Relaxed structures: amorphous Hf77Al15Zr8 oxide

A learned potential made each cell by melting and quenching, and DFT then relaxed it at 0 K.

A cell of the glass, with its volume free (Al6Hf27O67Zr2), relaxed in r2SCAN+rVV10:
102
Lattice="10.7506 0 0 0 10.7506 0 0 0 10.7506" pbc="T T T"
O 2.27 9.194 0.021
Hf 0.789 4.94 0.056
Hf 10.363 8.292 0.113
Zr 7.187 3.052 0.173
Hf 7.668 6.503 0.181
O 8.355 8.443 0.294
O 3.535 1.121 0.378
Hf 10.031 1.36 0.528
O 9.692 6.203 0.924
O 0.033 3.318 0.983
O 10.478 10.126 1.004
Hf 3.894 3.025 1.316
O 8.249 1.846 1.634
O 6.493 9.957 1.645
Al 2.278 8.684 1.7
O 6.61 6.668 1.76
O 7.101 4.111 1.88
O 0.673 7.933 1.853
O 3.421 7.497 2.036
O 1.383 5.304 2.06
O 5.509 2.028 2.203
O 4.466 4.684 2.346
Al 5.532 0.337 2.645
O 10.71 1.305 2.566
O 1.898 10.146 2.565
O 2.647 2.317 2.729
Hf 10.482 6.384 2.849
Al 0.026 10.21 2.762
Hf 0.791 3.224 2.883
Al 6.157 5.391 2.87
Al 7.523 9.555 3.035
O 9.228 9.274 3.189
Hf 7.287 2.558 3.338
Hf 3.274 6.075 3.324
O 4.257 10.564 3.644
O 10.166 4.468 3.663
O 6.992 0.394 3.804
O 8.741 6.482 3.854
Hf 2.514 0.646 4.054
O 5.138 6.341 4.098
O 6.993 4.443 4.256
O 2.139 4.65 4.299
O 6.935 8.461 4.282
O 0.232 7.588 4.5
O 0.489 10.344 4.542
O 0.907 2.249 4.729
O 8.781 2.419 4.786
O 3.034 7.742 4.824
Hf 8.953 8.136 5.075
O 6.031 2.209 5.195
Zr 8.768 4.785 5.156
Hf 5.107 8.052 5.175
Hf 10.164 1.084 5.552
O 8.713 10.215 5.724
O 3.122 2.192 5.823
Hf 1.439 8.671 5.774
O 2.658 10.417 5.872
Hf 1.612 3.903 6.011
Hf 6.963 0.57 6.063
O 5.754 9.758 6.264
O 10.673 4.983 6.353
O 8.462 6.476 6.376
Hf 4.851 2.929 6.643
O 5.938 7.083 6.72
O 10.054 8.341 6.781
O 0.462 10.671 7.04
O 0.567 2.416 7.17
O 8.232 4.112 7.19
O 3.022 4.574 7.196
O 8.881 1.288 7.288
O 1.494 7.332 7.32
Hf 2.169 1.008 7.353
O 5.799 1.413 7.604
O 3.744 8.504 7.577
O 5.548 4.469 7.796
Hf 10.452 6.461 7.823
Hf 7.162 5.818 7.939
Hf 9.508 10.033 8.027
Hf 5.653 8.634 8.097
Hf 9.609 3.087 8.164
O 3.565 2.421 8.337
O 7.533 9.526 8.286
O 2.97 10.715 8.825
O 0.025 4.574 8.946
Hf 3.859 4.558 9.048
O 8.878 6.695 8.974
Hf 2.442 8.01 9.004
O 0.171 9.043 9.106
O 6.377 7.178 9.351
Hf 4.759 1.131 9.455
O 3.529 6.438 9.455
O 5.306 9.873 9.668
O 9.006 0.087 9.867
O 8.957 2.644 9.937
O 7.341 4.798 9.857
O 0.855 6.801 9.874
O 0.862 1.241 10.006
O 6.567 1.19 10.344
O 5.081 3.245 10.336
Al 2.172 0.196 10.423
Hf 7.241 10.041 10.39
O 2.618 4.055 10.667

A cell of the glass, with its volume free (Al4Hf26O64Zr3), relaxed in r2SCAN+rVV10:
97
Lattice="10.487 0 0 0 10.487 0 0 0 10.487" pbc="T T T"
O 4.995 2.656 0.125
O 6.901 5.634 0.244
O 8.521 9.424 0.153
O 7.825 1.919 0.429
Hf 6.457 9.185 0.37
O 1.966 4.961 0.476
O 4.472 5.991 0.483
O 1.075 2.635 0.644
O 1.695 10.202 0.751
O 4.564 10.394 0.783
Al 0.528 1.014 0.959
O 9.582 6.572 0.973
Hf 0.096 4.324 1.341
O 2.912 7.874 1.619
O 6.918 0.127 1.89
O 3.248 1.973 1.865
Hf 5.752 5.926 2.016
O 6.084 8.019 2.043
Al 8.308 1.636 2.078
Hf 5.305 1.768 2.068
O 6.043 3.882 2.054
O 9.811 0.745 2.228
O 8.959 3.443 2.223
Hf 3.143 9.822 2.185
O 0.485 5.696 2.925
O 7.614 5.861 2.874
Hf 9.314 6.984 2.913
O 0.568 8.213 3.014
O 1.114 3.404 3.168
O 7.084 2.032 3.263
O 4.762 0.047 3.423
O 1.679 0.363 3.354
Hf 2.218 7.001 3.382
O 8.581 8.856 3.423
O 4.273 6.233 3.459
Hf 6.584 9.406 3.502
Zr 7.578 3.927 3.806
Hf 10.347 9.932 3.784
Zr 2.51 2.175 3.86
O 4.519 2.509 4.042
O 2.994 8.689 4.141
O 9.272 3.261 4.842
Hf 0.413 4.559 4.778
O 9.314 6.037 4.83
O 1.994 5.841 5.001
O 6.88 0.124 5.107
O 6.503 5.23 5.116
O 6.179 8.155 5.14
O 9.638 0.489 5.352
Hf 4.882 6.639 5.371
Hf 5.152 1.212 5.518
O 1.893 3.199 5.613
O 0.566 8.869 5.59
O 3.035 0.768 5.726
O 6.78 2.6 5.683
Hf 2.448 9.27 6.123
O 4.194 4.852 6.218
Hf 8.647 2.022 6.353
Hf 8.042 6.445 6.392
O 3.317 7.405 6.39
O 8.396 8.443 6.403
Al 6.926 9.472 6.465
Al 9.798 9.659 6.72
Hf 5.888 3.998 6.876
O 8.086 4.412 6.915
O 0.508 5.095 6.935
O 5.295 10.034 7.049
O 4.663 2.333 7.11
Hf 2.503 5.438 7.061
O 6.11 6.476 7.219
O 1.004 0.163 7.287
Hf 1.968 2.017 7.259
O 8.198 0.203 7.357
O 10.409 2.539 7.358
Hf 9.599 4.265 8.214
O 9.048 6.335 8.205
O 2.857 9.265 8.18
O 2.399 3.686 8.435
O 9.922 9.071 8.419
O 8.032 2.564 8.461
O 3.433 6.241 8.665
O 5.813 4.414 8.816
Hf 4.449 10.309 8.952
O 2.826 1.226 9.161
Hf 5.607 6.485 9.247
Hf 1.175 9.77 9.222
O 6.401 0.146 9.413
Hf 8.385 0.676 9.352
O 7.169 7.768 9.475
O 4.779 8.413 9.716
O 10.343 0.798 9.83
Hf 9.217 7.64 9.764
O 0.992 7.805 9.874
O 9.401 4.223 10.159
Zr 6.925 3.675 10.341
Hf 2.958 2.979 10.35
Hf 2.64 6.743 10.41

A cell of the glass, with its volume free (Al4Hf26O64Zr3), relaxed in r2SCAN+rVV10:
97
Lattice="10.6077 0 0 0 10.6077 0 0 0 10.6077" pbc="T T T"
Hf 6.803 10.316 0.021
O 4.443 0.26 0.343
O 8.722 0.103 0.428
O 3.097 6.476 0.666
Hf 4.513 8.119 0.733
O 6.735 4.183 0.799
O 2.117 1.17 0.885
O 6.556 1.541 0.88
O 5.763 6.488 0.87
O 10.133 2.453 1.231
Hf 8.069 2.735 1.411
Hf 2.935 4.552 1.388
O 10.464 9.188 1.445
Hf 0.317 0.547 1.558
O 4.068 2.753 1.631
O 6.326 9.233 1.617
O 8.562 7.151 1.993
Hf 7.161 5.804 2.21
Hf 3.677 0.847 2.357
O 8.785 4.45 2.386
O 4.009 9.076 2.523
O 1.165 4.716 2.604
O 1.829 10.312 2.854
O 1.396 7.47 3.015
O 3.623 5.342 3.082
Zr 9.886 8.035 3.104
O 5.44 0.835 3.402
O 7.77 2.165 3.374
O 10.337 1.038 3.503
Al 10.153 4.707 3.473
O 6.114 7.201 3.541
Al 2.573 8.692 3.489
Hf 6.29 9.318 3.6
O 6.319 4.598 3.667
Al 2.043 5.937 3.719
O 8.248 9.047 4.124
O 2.869 1.773 4.151
O 10.005 6.302 4.246
Hf 6.013 2.656 4.404
Hf 4.962 5.918 4.609
O 3.242 7.201 4.621
Hf 1.309 0.5 4.726
O 10.054 3.615 4.869
Hf 8.998 1.87 5.028
O 0.104 8.729 5.038
O 2.582 9.594 5.072
O 4.504 3.981 5.197
O 1.464 5.29 5.345
O 5.247 9.49 5.278
O 7.664 0.438 5.757
O 10.245 0.361 5.916
O 7.3 3.01 5.896
Hf 3.329 2.669 6.036
O 4.981 1.608 6.105
Hf 0.633 7.044 6.089
Hf 8.961 9.346 6.128
O 1.332 2.116 6.163
Hf 3.744 8.458 6.273
O 5.187 6.919 6.395
Hf 0.42 3.966 6.747
O 9.488 7.493 6.92
Zr 6.005 0.065 6.963
O 9.462 2.336 7.099
O 7.19 8.927 7.072
O 2.167 7.7 7.322
O 2.664 4 7.41
O 9.162 4.769 7.449
O 2.023 0.061 7.767
O 4.659 9.343 7.791
Hf 0.236 0.912 7.874
Hf 7.841 3.372 7.874
O 0.676 5.757 7.896
O 9.512 10.027 8.109
Hf 6.135 7.7 8.197
O 7.131 5.9 8.576
O 0.791 2.823 8.701
Hf 9.296 6.444 8.723
O 6.038 3.434 8.84
O 6.283 0.792 8.885
O 4.439 6.588 8.996
O 3.443 1.893 9.073
Al 2.568 3.458 9.064
Zr 2.193 6.828 9.314
O 8.227 8.094 9.477
O 0.328 7.62 9.602
Hf 2.659 0.063 9.703
O 8.633 2.852 9.709
O 0.572 0.201 9.911
Hf 5.696 5.216 9.858
O 5.754 8.709 9.88
Hf 9.774 9.221 10.027
O 2.892 8.696 10.094
O 4.01 4.09 10.156
Hf 5.086 2.239 10.281
Hf 10.391 3.678 10.293
O 1.676 4.564 10.251
O 9.499 5.365 10.355

A cell of the glass, with its volume free (Al6Hf26O65Zr2), relaxed in r2SCAN+rVV10:
99
Lattice="10.6299 0 0 0 10.6299 0 0 0 10.6299" pbc="T T T"
Hf 1.238 0.79 0.232
O 3.739 5.341 0.168
O 7.551 8.431 0.26
Al 8.533 2.788 0.506
Hf 8.577 10.113 0.466
Hf 2.506 3.797 0.589
Hf 8.31 6.337 0.591
O 10.598 9.854 0.596
Hf 5.452 2.052 0.679
O 7.445 1.07 0.782
O 1.093 2.435 1.311
Hf 3.697 6.988 1.349
O 1.739 7.347 1.307
Al 4.062 10.255 1.35
O 4.642 8.715 1.906
O 1.561 4.871 2.016
O 7.134 5.574 2.037
O 2.647 0.441 2.055
O 6.586 2.96 2.124
O 4.08 3.162 2.122
O 9.095 2.394 2.243
O 9.283 7.36 2.264
O 5.309 0.729 2.454
O 8.424 10.194 2.621
O 9.834 5.07 2.734
O 4.769 6.218 2.845
Hf 7.368 1.294 2.949
Hf 0.17 3.359 2.887
Hf 0.72 6.527 3.029
Hf 5.535 4.38 3.098
O 0.539 8.722 3.44
O 2.81 7.488 3.616
Hf 3.209 1.582 3.665
Hf 8.245 5.871 3.725
Hf 5.25 8.363 3.816
Zr 9.194 8.767 3.831
O 7.239 7.728 3.873
O 1.781 2.913 3.997
O 7.228 4.177 4.26
O 3.93 9.855 4.466
O 1.491 5.337 4.595
O 9.952 6.753 4.69
Hf 2.004 9.136 4.735
O 1.812 0.556 4.843
O 4.37 4.301 4.78
O 7.579 1.439 4.925
O 10.015 3.387 4.982
Hf 3.324 6.067 5.109
O 4.536 1.76 5.213
O 5.098 7.051 5.29
O 6.143 9.433 5.413
Al 1.058 3.881 5.648
O 8.606 8.97 5.739
Zr 8.091 3.068 5.847
O 7.93 6.055 5.812
O 2.472 7.674 6.162
O 0.626 9.397 6.226
Hf 4.827 0.036 6.269
Hf 6.836 7.668 6.266
Al 9.629 6.04 6.424
O 2.079 2.72 6.588
Hf 4.362 3.408 6.734
O 6.367 3.822 6.723
Hf 1.353 0.831 6.868
O 0.338 4.911 6.938
O 3.292 5.213 6.962
O 3.017 10.27 7.147
O 9.99 0.779 7.233
O 10.29 7.31 7.445
Al 1.313 8.042 7.42
Hf 9.443 9.282 7.516
O 4.679 1.623 7.751
O 5.465 6.974 7.816
O 8.221 2.657 7.906
O 8.762 5.213 7.957
O 7.745 8.174 7.994
O 5.305 9.741 8.159
Al 9.105 1.37 8.631
O 0.615 9.269 8.632
O 4.896 4.272 8.659
Hf 7.014 4.362 8.668
Hf 3.913 6.026 8.769
O 1.732 1.082 8.931
O 1.928 7.005 8.85
Hf 3.762 0.38 9.047
Hf 10.552 5.359 8.967
O 8.481 10.381 9.052
Hf 6.166 8.241 9.313
O 1.389 4.25 9.656
O 6.875 6.136 9.832
O 4.4 7.633 10.135
O 9.75 1.686 10.248
O 6.886 3.09 10.228
O 10.103 6.965 10.222
Hf 1.038 8.277 10.325
O 3.538 2.085 10.433
O 9.097 4.486 10.544
O 2.644 9.806 10.546
O 5.102 0.101 10.596

A cell of the glass, with its volume free (Al4Hf26O64Zr3), relaxed in r2SCAN+rVV10:
97
Lattice="10.4559 0 0 0 10.4559 0 0 0 10.4559" pbc="T T T"
O 1.536 1.349 0.147
O 5.444 8.144 0.136
O 7.338 0.389 0.618
O 3.405 6.149 0.595
O 7.099 2.917 0.685
Al 8.335 9.439 0.934
O 10.089 9.389 0.944
O 5.96 5.113 0.975
O 9.401 1.52 1.066
O 8.679 6.055 1.113
O 0.895 6.859 1.119
Hf 3.659 8.12 1.136
O 2.603 3.623 1.259
O 4.005 1.475 1.373
Hf 0.589 2.616 1.402
Hf 6.774 6.874 1.393
O 2.114 9.541 1.417
O 0.281 4.606 1.589
Hf 4.751 3.363 1.91
Hf 2.176 5.396 2.217
Hf 7.711 1.813 2.313
O 7.562 8.67 2.31
O 4.435 9.565 2.323
Zr 0.635 8.373 2.483
O 5.315 7.29 2.769
Hf 9.236 5.242 2.941
O 1.194 1.415 2.951
O 9.196 3.203 2.992
O 4.072 4.906 3
O 2.568 7.332 2.992
Hf 3.183 0.488 3.11
O 6.318 0.749 3.327
O 6.409 3.271 3.271
O 7.39 5.891 3.313
O 10.126 6.869 3.734
Hf 5.975 9.224 3.663
O 4.019 2.223 3.787
O 1.306 4.676 3.899
O 9.833 9.354 3.857
O 1.79 9.486 3.929
O 8.845 1.16 4.195
Hf 5.582 5.524 4.273
Hf 0.452 0.529 4.585
Al 9.096 2.826 4.812
Hf 2.927 8.062 4.934
O 4.24 9.7 4.853
Hf 5.916 2.096 5.017
Hf 8.863 7.981 4.979
O 6.944 8.111 4.984
O 9.273 4.584 5.078
O 2.325 1.112 5.314
Al 3.299 2.782 5.442
O 4.814 3.96 5.36
O 4.497 6.86 5.379
Hf 0.76 5.069 5.746
O 6.646 0.371 5.846
O 10.227 1.895 6.034
O 7.701 2.81 6.016
O 1.68 6.794 6.029
O 6.727 5.623 6.161
O 1.998 3.597 6.334
O 4.467 1.809 6.45
O 9.328 6.707 6.525
O 9.158 9.361 6.51
O 2.257 9.079 6.608
Hf 8.347 0.751 6.705
Hf 3.662 0.06 7.021
Hf 8.259 4.744 7.13
Hf 5.456 6.834 7.237
O 10.204 4.194 7.379
O 4.72 8.847 7.636
O 6.94 8.074 7.799
O 3.576 6.437 7.908
Hf 0.818 2.58 7.981
Hf 1.953 7.609 8.021
Hf 8.87 7.909 8.197
O 2.166 0.791 8.292
O 7.413 0.48 8.484
O 9.809 1.205 8.477
O 7.586 3.521 8.717
O 5.621 5.412 8.781
O 8.751 5.982 8.845
O 0.245 8.563 8.758
O 2.505 3.346 8.897
O 4.664 0.493 9.004
O 1.391 5.895 9.03
Hf 6.073 9.455 9.124
Zr 3.516 5.062 9.384
O 2.702 8.635 9.656
Hf 8.337 1.85 9.774
Hf 3.442 1.795 9.894
O 10.291 3.395 9.882
Al 6.376 4.176 9.927
O 7.956 8.458 10.001
O 4.743 3.377 10.117
Hf 1.146 9.902 10.077
Zr 10.241 5.485 10.209
